Relaxed structures: F-43m GaN(110) on P212121 Ag2GeO3(011)

4 cells of GaN(110) on 1 of Ag2GeO3(011), with [001] along [100]; the film is strained by +3.5% and −1.1% in the plane and −1.0% along its normal. The learned potential PET-MAD placed the film on the substrate, for up to three pairs of terminations. DFT then relaxed up to 6 Å on each side of the interface, with the rest of the substrate held and the rest of the film rigid, and the same atoms of each slab alone.

The interface (32 Ag, 48 Ga, 16 Ge, 48 N and 48 O atoms), relaxed in r2SCAN+rVV10:
192
Lattice="4.6517 0 0 0 12.5717 0 0 0 56" pbc="T T F"
Ag 2.457 10.081 7.402
Ag 2.413 5.587 7.614
O 4.053 11.432 7.912
O 0.24 5.676 7.992
O 0.853 8.966 8.276
Ag 2.78 0.399 8.716
Ge 0.115 10.334 9.073
O 3.289 3.857 9.206
Ag 2.202 7.644 9.442
O 1.404 1.784 9.55
Ge 4.464 5.141 9.585
O 1.255 11.273 10.061
O 3.593 9.655 10.245
Ge 2.166 3.112 10.355
O 3.684 6.404 10.556
O 1.004 4.438 10.703
Ag 4.549 0.89 10.914
Ge 2.406 10.566 11.22
Ag 0.363 7.872 11.549
O 2.939 2.656 11.84
O 3.227 11.904 11.979
O 1.61 9.481 12.296
Ag 2.386 5.972 12.409
Ag 1.905 0.744 12.963
Ag 4.231 3.878 12.995
Ag 0.087 11.121 13.453
O 3.964 7.634 13.686
O 0.927 5.254 14.016
O 0.688 2.038 14.142
Ag 2.747 9.226 14.414
Ge 0.106 6.584 14.806
O 3.365 0.169 15.063
Ag 2.239 3.737 15.115
O 1.399 10.704 15.28
Ge 4.545 1.419 15.547
O 1.286 7.519 15.767
O 3.612 5.853 15.973
Ge 2.22 11.954 16.193
O 3.725 2.668 16.46
Ag 4.565 9.636 16.625
O 1.039 0.632 16.677
Ge 2.432 6.789 16.934
Ag 0.421 4.147 17.326
O 3.014 11.335 17.599
O 3.252 8.119 17.724
O 1.638 5.738 18.054
Ag 2.413 2.252 18.287
Ag 1.905 9.494 18.745
Ag 4.231 0.058 18.777
Ag 0.087 7.3 19.235
O 3.964 3.814 19.469
O 0.927 1.433 19.798
O 0.688 10.788 19.924
Ag 2.747 5.405 20.197
Ge 0.106 2.763 20.589
O 3.365 8.92 20.846
Ag 2.239 12.488 20.897
O 1.399 6.884 21.062
Ge 4.545 10.17 21.329
O 1.286 3.699 21.549
O 3.612 2.033 21.755
Ge 2.22 8.133 21.975
O 3.725 11.419 22.243
Ag 4.565 5.815 22.407
O 1.039 9.383 22.459
Ge 2.432 2.968 22.716
Ag 0.421 0.326 23.108
O 3.014 7.514 23.381
O 3.252 4.298 23.507
O 1.638 1.917 23.836
Ag 2.413 11.003 24.069
Ag 1.905 5.674 24.528
Ag 4.231 8.808 24.559
Ag 0.144 3.349 25.092
O 4.179 0.357 25.319
O 0.839 10.286 25.522
O 0.572 6.904 25.595
Ag 2.71 1.62 26.186
Ge 4.646 11.596 26.304
Ag 2.156 8.656 26.618
O 3.405 4.89 26.729
Ge 4.481 6.3 27.026
O 3.17 10.956 27.039
O 1.338 2.943 27.188
O 0.832 12.116 27.786
Ge 2.173 4.295 27.885
O 3.623 7.529 27.913
O 1.07 5.656 28.141
Ge 2.361 11.568 28.483
Ag 0.175 2.244 29.197
O 2.771 0.488 29.371
O 2.942 3.973 29.447
O 2.592 10.16 29.502
Ag 4.631 8.497 29.578
Ag 4.159 5.846 29.981
Ag 4.565 12.05 30.044
Ga 2.164 3.856 31.245
Ga 2.221 0.729 31.327
N 1.133 2.277 31.263
N 1.142 5.449 31.41
N 1.142 8.55 31.379
Ga 2.202 10.13 31.362
Ga 2.167 6.99 31.542
N 1.237 11.712 31.581
Ga 4.615 2.292 32.798
N 3.431 3.853 32.793
N 3.458 0.736 32.859
Ga 4.592 5.402 32.916
N 3.467 7.003 32.945
Ga 4.604 8.579 32.909
N 3.456 10.129 32.877
Ga 4.588 11.722 32.953
Ga 2.273 0.726 34.437
N 1.106 2.293 34.423
Ga 2.284 3.844 34.412
N 1.118 5.419 34.482
Ga 2.265 6.995 34.511
N 1.122 8.572 34.479
Ga 2.275 10.15 34.461
N 1.12 11.719 34.514
N 3.438 0.722 36.019
Ga 4.61 2.286 36.005
N 3.436 3.853 36.006
Ga 4.603 5.415 36.036
N 3.452 6.998 36.044
Ga 4.603 8.578 36.036
N 3.443 10.144 36.029
Ga 4.598 11.722 36.046
Ga 2.279 0.714 37.596
N 1.116 2.286 37.596
Ga 2.279 3.857 37.596
N 1.116 5.429 37.596
Ga 2.279 7 37.596
N 1.116 8.572 37.596
Ga 2.279 10.143 37.596
N 1.116 11.715 37.596
N 3.442 0.714 39.17
Ga 4.605 2.286 39.17
N 3.442 3.857 39.17
Ga 4.605 5.429 39.17
N 3.442 7 39.17
Ga 4.605 8.572 39.17
N 3.442 10.143 39.17
Ga 4.605 11.715 39.17
Ga 2.279 0.714 40.743
N 1.116 2.286 40.743
Ga 2.279 3.857 40.743
N 1.116 5.429 40.743
Ga 2.279 7 40.743
N 1.116 8.572 40.743
Ga 2.279 10.143 40.743
N 1.116 11.715 40.743
N 3.442 0.714 42.317
Ga 4.605 2.286 42.317
N 3.442 3.857 42.317
Ga 4.605 5.429 42.317
N 3.442 7 42.317
Ga 4.605 8.572 42.317
N 3.442 10.143 42.317
Ga 4.605 11.715 42.317
Ga 2.279 0.714 43.89
N 1.116 2.286 43.89
Ga 2.279 3.857 43.89
N 1.116 5.429 43.89
Ga 2.279 7 43.89
N 1.116 8.572 43.89
Ga 2.279 10.143 43.89
N 1.116 11.715 43.89
Ga 4.595 2.286 45.434
Ga 4.595 5.429 45.434
Ga 4.595 8.572 45.434
Ga 4.595 11.715 45.434
N 3.432 0.714 45.463
N 3.432 3.857 45.463
N 3.432 7 45.463
N 3.432 10.143 45.463
N 1.125 2.285 47.036
N 1.125 5.428 47.036
N 1.125 8.571 47.036
N 1.125 11.714 47.036
Ga 2.262 0.714 47.081
Ga 2.262 3.857 47.081
Ga 2.262 7 47.081
Ga 2.262 10.143 47.081
Ga 4.382 2.284 48.362
Ga 4.382 5.426 48.362
Ga 4.382 8.569 48.362
Ga 4.382 11.712 48.362
N 3.462 0.711 48.595
N 3.462 3.854 48.595
N 3.462 6.997 48.595
N 3.462 10.14 48.595

The strained slab of F-43m GaN(110) alone (48 Ga and 48 N atoms), relaxed in r2SCAN+rVV10:
96
Lattice="4.6517 0 0 0 12.5717 0 0 0 30.72" pbc="T T F"
N 1.14 2.282 6.722
N 1.14 5.425 6.722
N 1.14 8.569 6.722
N 1.14 11.711 6.722
Ga 2.062 0.711 6.951
Ga 2.062 3.854 6.951
Ga 2.062 6.997 6.952
Ga 2.062 10.14 6.951
Ga 4.596 2.284 8.24
Ga 4.596 5.426 8.241
Ga 4.596 8.569 8.24
Ga 4.596 11.712 8.24
N 3.46 0.712 8.282
N 3.46 3.855 8.282
N 3.46 6.998 8.282
N 3.46 10.141 8.282
Ga 2.277 0.713 9.881
N 1.115 2.285 9.86
Ga 2.277 3.856 9.881
N 1.115 5.428 9.86
Ga 2.277 6.999 9.881
N 1.115 8.57 9.86
Ga 2.277 10.142 9.881
N 1.115 11.713 9.86
N 3.449 0.714 11.433
Ga 4.611 2.285 11.425
N 3.449 3.857 11.433
Ga 4.611 5.428 11.425
N 3.449 7 11.433
Ga 4.611 8.571 11.425
N 3.449 10.143 11.433
Ga 4.611 11.714 11.425
Ga 2.282 0.715 12.998
N 1.119 2.287 12.998
Ga 2.282 3.858 12.998
N 1.119 5.43 12.998
Ga 2.282 7.001 12.998
N 1.119 8.572 12.998
Ga 2.282 10.144 12.998
N 1.119 11.715 12.998
N 3.445 0.715 14.572
Ga 4.608 2.287 14.572
N 3.445 3.858 14.572
Ga 4.608 5.43 14.572
N 3.445 7.001 14.572
Ga 4.608 8.572 14.572
N 3.445 10.144 14.572
Ga 4.608 11.715 14.572
Ga 2.282 0.715 16.145
N 1.119 2.287 16.145
Ga 2.282 3.858 16.145
N 1.119 5.43 16.145
Ga 2.282 7.001 16.145
N 1.119 8.572 16.145
Ga 2.282 10.144 16.145
N 1.119 11.715 16.145
N 3.445 0.715 17.719
Ga 4.608 2.287 17.719
N 3.445 3.858 17.719
Ga 4.608 5.43 17.719
N 3.445 7.001 17.719
Ga 4.608 8.572 17.719
N 3.445 10.144 17.719
Ga 4.608 11.715 17.719
Ga 2.282 0.715 19.292
N 1.119 2.287 19.292
Ga 2.282 3.858 19.292
N 1.119 5.43 19.292
Ga 2.282 7.001 19.292
N 1.119 8.572 19.292
Ga 2.282 10.144 19.292
N 1.119 11.715 19.292
Ga 4.598 2.287 20.836
Ga 4.598 5.43 20.836
Ga 4.598 8.572 20.836
Ga 4.598 11.715 20.836
N 3.435 0.715 20.865
N 3.435 3.858 20.865
N 3.435 7.001 20.865
N 3.435 10.144 20.865
N 1.128 2.286 22.438
N 1.128 5.429 22.438
N 1.128 8.572 22.438
N 1.128 11.715 22.438
Ga 2.265 0.715 22.483
Ga 2.265 3.857 22.483
Ga 2.265 7 22.483
Ga 2.265 10.143 22.483
Ga 4.384 2.284 23.764
Ga 4.384 5.427 23.764
Ga 4.384 8.57 23.764
Ga 4.384 11.713 23.764
N 3.465 0.712 23.997
N 3.465 3.855 23.997
N 3.465 6.998 23.997
N 3.465 10.141 23.997

The interface (32 Ag, 48 Ga, 16 Ge, 48 N and 48 O atoms), relaxed in r2SCAN+rVV10:
192
Lattice="4.6517 0 0 0 12.5717 0 0 0 53.76" pbc="T T F"
Ag 0.369 7.541 6.604
Ag 4.452 2.342 6.713
O 4.19 12.018 6.702
O 0.346 5.507 6.799
O 1.025 9.469 6.81
Ag 2.628 0.513 7.509
Ge 0.158 10.712 7.629
O 3.234 3.901 8.04
Ag 2.474 7.939 8.125
O 1.297 1.929 8.347
Ge 4.406 5.202 8.378
O 3.654 9.905 8.772
O 1.278 11.47 8.829
Ge 2.094 3.227 9.207
O 3.687 6.48 9.347
O 0.919 4.505 9.56
Ag 4.494 0.912 9.746
Ge 2.45 10.635 9.864
Ag 0.422 7.946 10.201
O 2.88 2.669 10.636
O 3.24 11.903 10.774
O 1.734 9.464 10.912
Ag 2.412 6.06 11.224
Ag 1.905 0.744 11.719
Ag 4.231 3.878 11.75
Ag 0.087 11.121 12.209
O 3.964 7.634 12.442
O 0.927 5.254 12.771
O 0.688 2.038 12.897
Ag 2.747 9.226 13.17
Ge 0.106 6.584 13.562
O 3.365 0.169 13.819
Ag 2.239 3.737 13.87
O 1.399 10.704 14.035
Ge 4.545 1.419 14.303
O 1.286 7.519 14.523
O 3.612 5.853 14.729
Ge 2.22 11.954 14.949
O 3.725 2.668 15.216
O 1.039 0.632 15.432
Ag 4.565 9.636 15.381
Ge 2.432 6.789 15.689
Ag 0.421 4.147 16.081
O 3.014 11.335 16.354
O 3.252 8.119 16.48
O 1.638 5.738 16.809
Ag 2.413 2.252 17.043
Ag 4.231 0.058 17.533
Ag 1.905 9.494 17.501
Ag 0.087 7.3 17.991
O 3.964 3.814 18.224
O 0.927 1.433 18.553
O 0.688 10.788 18.679
Ag 2.747 5.405 18.952
Ge 0.106 2.763 19.344
O 3.365 8.92 19.601
Ag 2.239 12.488 19.653
O 1.399 6.884 19.817
Ge 4.545 10.17 20.085
O 1.286 3.699 20.305
O 3.612 2.033 20.511
Ge 2.22 8.133 20.731
O 3.725 11.419 20.998
Ag 4.565 5.815 21.163
O 1.039 9.383 21.215
Ge 2.432 2.968 21.472
Ag 0.421 0.326 21.864
O 3.014 7.514 22.136
O 3.252 4.298 22.262
O 1.638 1.917 22.592
Ag 2.413 11.003 22.825
Ag 1.905 5.674 23.283
Ag 4.231 8.808 23.315
Ag 0.101 3.415 23.794
O 4.264 12.418 24.072
O 1.129 9.998 24.364
O 0.559 6.9 24.467
Ag 2.785 1.33 24.564
Ge 0.389 11.357 25.188
O 3.3 4.917 25.293
Ag 2.294 8.519 25.531
O 1.517 2.824 25.6
Ge 4.414 6.211 25.834
O 1.583 12.184 26.201
O 3.941 10.66 26.373
Ge 2.208 4.167 26.487
Ag 4.431 1.936 26.634
O 0.911 5.304 26.834
O 3.545 7.314 26.887
Ge 2.778 11.581 27.375
Ag 0.588 8.996 27.771
O 3.302 0.572 27.998
O 3.04 3.846 27.976
Ag 1.888 6.606 28.484
O 2.467 10.348 28.53
Ag 1.624 1.85 28.569
Ga 3.825 4.03 29.767
N 0.139 2.417 29.941
N 0.25 5.618 29.861
N 0.124 8.704 29.947
Ga 3.839 0.774 29.982
Ga 3.719 10.299 30.011
N 0.188 11.795 29.963
Ga 3.831 7.127 30.137
N 2.566 4.002 31.341
N 2.517 0.842 31.434
Ga 1.39 2.43 31.43
Ga 1.379 5.531 31.443
Ga 1.359 8.726 31.449
Ga 1.363 11.826 31.434
N 2.493 7.128 31.499
N 2.508 10.26 31.52
Ga 3.703 0.841 33.015
N 0.219 2.423 33.013
Ga 3.7 3.981 32.975
N 0.208 5.553 33.019
N 0.202 8.698 33.042
Ga 3.705 7.131 33.071
Ga 3.699 10.281 33.054
N 0.208 11.847 33.051
N 2.538 0.852 34.587
Ga 1.371 2.417 34.585
N 2.542 3.987 34.565
Ga 1.371 5.548 34.59
N 2.524 7.126 34.604
Ga 1.373 8.708 34.598
N 2.529 10.274 34.612
Ga 1.374 11.851 34.595
Ga 3.698 0.845 36.16
N 0.209 2.417 36.16
Ga 3.698 3.988 36.16
N 0.209 5.56 36.16
Ga 3.698 7.131 36.16
N 0.209 8.703 36.16
Ga 3.698 10.274 36.16
N 0.209 11.845 36.16
N 2.535 0.845 37.734
Ga 1.372 2.417 37.734
N 2.535 3.988 37.734
Ga 1.372 5.56 37.734
N 2.535 7.131 37.734
Ga 1.372 8.703 37.734
N 2.535 10.274 37.734
Ga 1.372 11.845 37.734
Ga 3.698 0.845 39.307
N 0.209 2.417 39.307
Ga 3.698 3.988 39.307
N 0.209 5.56 39.307
Ga 3.698 7.131 39.307
N 0.209 8.703 39.307
Ga 3.698 10.274 39.307
N 0.209 11.845 39.307
N 2.535 0.845 40.881
Ga 1.372 2.417 40.881
N 2.535 3.988 40.881
Ga 1.372 5.56 40.881
N 2.535 7.131 40.881
Ga 1.372 8.703 40.881
N 2.535 10.274 40.881
Ga 1.372 11.845 40.881
Ga 3.698 0.845 42.454
N 0.209 2.417 42.454
Ga 3.698 3.988 42.454
N 0.209 5.56 42.454
Ga 3.698 7.131 42.454
N 0.209 8.703 42.454
Ga 3.698 10.274 42.454
N 0.209 11.845 42.454
N 2.544 0.845 44.027
Ga 1.382 2.417 43.998
N 2.544 3.988 44.027
Ga 1.382 5.56 43.998
N 2.544 7.131 44.027
Ga 1.382 8.703 43.998
N 2.544 10.274 44.027
Ga 1.382 11.845 43.998
Ga 3.715 0.845 45.645
N 0.2 2.416 45.601
Ga 3.715 3.987 45.645
N 0.2 5.559 45.601
Ga 3.715 7.13 45.645
N 0.2 8.702 45.601
Ga 3.715 10.273 45.645
N 0.2 11.845 45.601
Ga 1.595 2.414 46.926
Ga 1.595 5.557 46.926
Ga 1.595 8.7 46.926
Ga 1.595 11.843 46.926
N 2.514 0.842 47.16
N 2.514 3.985 47.16
N 2.514 7.128 47.16
N 2.514 10.271 47.16

The interface (32 Ag, 48 Ga, 16 Ge, 48 N and 48 O atoms), relaxed in r2SCAN+rVV10:
192
Lattice="4.6517 0 0 0 12.5717 0 0 0 56" pbc="T T F"
Ag 2.517 10.184 7.374
Ag 3.954 7.6 7.576
O 4.1 11.543 7.872
O 0.884 9.113 8.171
O 0.561 5.98 8.379
Ag 2.828 0.493 8.689
Ge 0.13 10.443 9.054
O 3.308 3.965 9.234
O 1.449 1.829 9.539
Ag 2.044 7.371 9.501
Ge 4.471 5.182 9.718
O 1.282 11.32 10.059
O 3.593 9.69 10.158
Ge 2.206 3.157 10.354
O 0.992 4.391 10.81
O 3.7 6.411 10.752
Ag 4.572 0.972 10.929
Ge 2.441 10.584 11.202
Ag 0.354 7.928 11.609
O 2.98 2.631 11.83
O 3.255 11.911 11.983
O 1.649 9.498 12.277
Ag 2.352 5.955 12.471
Ag 1.905 0.744 12.991
Ag 4.231 3.878 13.022
Ag 0.087 11.121 13.481
O 3.964 7.634 13.714
O 0.927 5.254 14.043
O 0.688 2.038 14.169
Ag 2.747 9.226 14.442
Ge 0.106 6.584 14.834
O 3.365 0.169 15.091
Ag 2.239 3.737 15.142
O 1.399 10.704 15.307
Ge 4.545 1.419 15.575
O 1.286 7.519 15.794
O 3.612 5.853 16.001
Ge 2.22 11.954 16.221
O 3.725 2.668 16.488
O 1.039 0.632 16.704
Ag 4.565 9.636 16.653
Ge 2.432 6.789 16.961
Ag 0.421 4.147 17.353
O 3.014 11.335 17.626
O 3.252 8.119 17.752
O 1.638 5.738 18.081
Ag 2.413 2.252 18.314
Ag 4.231 0.058 18.805
Ag 1.905 9.494 18.773
Ag 0.087 7.3 19.263
O 3.964 3.814 19.496
O 0.927 1.433 19.825
O 0.688 10.788 19.951
Ag 2.747 5.405 20.224
Ge 0.106 2.763 20.616
O 3.365 8.92 20.873
Ag 2.239 12.488 20.925
O 1.399 6.884 21.089
Ge 4.545 10.17 21.357
O 1.286 3.699 21.577
O 3.612 2.033 21.783
Ge 2.22 8.133 22.003
O 3.725 11.419 22.27
Ag 4.565 5.815 22.435
O 1.039 9.383 22.487
Ge 2.432 2.968 22.744
Ag 0.421 0.326 23.136
O 3.014 7.514 23.408
O 3.252 4.298 23.534
O 1.638 1.917 23.864
Ag 2.413 11.003 24.097
Ag 1.905 5.674 24.555
Ag 4.231 8.808 24.587
Ag 0.066 3.566 25.122
O 4.09 0.02 25.359
O 0.982 10.136 25.604
O 0.618 6.934 25.661
Ag 2.683 1.624 25.917
Ge 0.293 11.528 26.405
O 3.381 5.116 26.75
Ag 2.233 8.767 26.778
O 1.384 3.16 26.974
Ge 4.492 6.487 27.143
O 1.631 12.335 27.25
Ge 2.126 4.518 27.837
O 4.035 10.931 27.801
Ag 4.315 2.12 28.001
O 3.679 7.763 27.972
O 0.998 5.776 28.28
Ge 2.688 11.749 28.56
O 2.964 0.777 29.308
Ag 0.516 8.922 29.27
O 2.778 3.93 29.362
O 2.114 10.587 29.728
Ag 0.772 0.376 29.991
Ag 0.963 3.143 30.139
N 4.182 8.897 31.344
Ga 3.165 4.228 31.368
N 4.215 5.749 31.352
Ga 3.109 10.449 31.379
Ga 3.114 1.007 31.454
N 4.137 2.593 31.494
Ga 3.26 7.304 31.544
N 4.161 12.021 31.493
N 1.857 1.025 32.937
N 1.875 4.17 32.882
Ga 0.726 5.741 32.87
N 1.874 7.319 32.891
Ga 0.728 8.898 32.868
N 1.883 10.451 32.907
Ga 0.722 2.599 32.987
Ga 0.722 11.999 32.96
Ga 3.054 1.018 34.515
N 4.197 2.6 34.531
Ga 3.048 4.182 34.48
N 4.216 5.743 34.487
Ga 3.05 7.312 34.498
N 4.216 8.879 34.477
Ga 3.048 10.443 34.487
N 4.204 12.019 34.529
N 1.877 1.024 36.067
Ga 0.724 2.6 36.078
N 1.883 4.17 36.053
Ga 0.717 5.739 36.055
N 1.881 7.31 36.057
Ga 0.716 8.881 36.052
N 1.883 10.448 36.059
Ga 0.723 12.018 36.075
Ga 3.046 1.024 37.63
N 4.209 2.595 37.63
Ga 3.046 4.167 37.63
N 4.209 5.738 37.63
Ga 3.046 7.309 37.63
N 4.209 8.881 37.63
Ga 3.046 10.452 37.63
N 4.209 12.024 37.63
N 1.883 1.024 39.204
Ga 0.72 2.595 39.204
N 1.883 4.167 39.204
Ga 0.72 5.738 39.204
N 1.883 7.309 39.204
Ga 0.72 8.881 39.204
N 1.883 10.452 39.204
Ga 0.72 12.024 39.204
Ga 3.046 1.024 40.777
N 4.209 2.595 40.777
Ga 3.046 4.167 40.777
N 4.209 5.738 40.777
Ga 3.046 7.309 40.777
N 4.209 8.881 40.777
Ga 3.046 10.452 40.777
N 4.209 12.024 40.777
N 1.883 1.024 42.351
Ga 0.72 2.595 42.351
N 1.883 4.167 42.351
Ga 0.72 5.738 42.351
N 1.883 7.309 42.351
Ga 0.72 8.881 42.351
N 1.883 10.452 42.351
Ga 0.72 12.024 42.351
Ga 3.046 1.024 43.924
N 4.209 2.595 43.924
Ga 3.046 4.167 43.924
N 4.209 5.738 43.924
Ga 3.046 7.309 43.924
N 4.209 8.881 43.924
Ga 3.046 10.452 43.924
N 4.209 12.024 43.924
N 1.892 1.023 45.497
Ga 0.73 2.595 45.468
N 1.892 4.166 45.497
Ga 0.73 5.738 45.468
N 1.892 7.309 45.497
Ga 0.73 8.881 45.468
N 1.892 10.452 45.497
Ga 0.73 12.024 45.468
Ga 3.063 1.023 47.115
N 4.199 2.594 47.07
Ga 3.063 4.166 47.115
N 4.199 5.737 47.07
Ga 3.063 7.309 47.115
N 4.199 8.88 47.07
Ga 3.063 10.452 47.115
N 4.199 12.023 47.07
Ga 0.943 2.593 48.396
Ga 0.943 5.736 48.396
Ga 0.943 8.879 48.396
Ga 0.943 12.021 48.396
N 1.863 1.02 48.629
N 1.863 4.163 48.629
N 1.863 7.306 48.629
N 1.863 10.449 48.629
